Relaxed crystal structures

Cs3BAs2 (C2/c), relaxed in HSE06:
{"group": "C2/c", "cell": {"a": 10.135, "b": 10.001, "c": 10.12, "beta": 110.26}, "sites": [["Cs", "4e", 0, 0.1524, 0.25], ["Cs", "8f", 0.2046, 0.4461, 0.9791], ["B", "4e", 0, 0.7866, 0.25], ["As", "8f", 0.1211, 0.2161, 0.6463]]}

RuAsTe (P21/c), relaxed in HSE06:
{"group": "P2_1/c", "cell": {"a": 6.336, "b": 6.292, "c": 6.389, "beta": 113.5}, "sites": [["Ru", "4e", 0.2157, 0.0084, 0.2052], ["As", "4e", 0.1472, 0.143, 0.8295], ["Te", "4e", 0.3428, 0.6236, 0.1333]]}
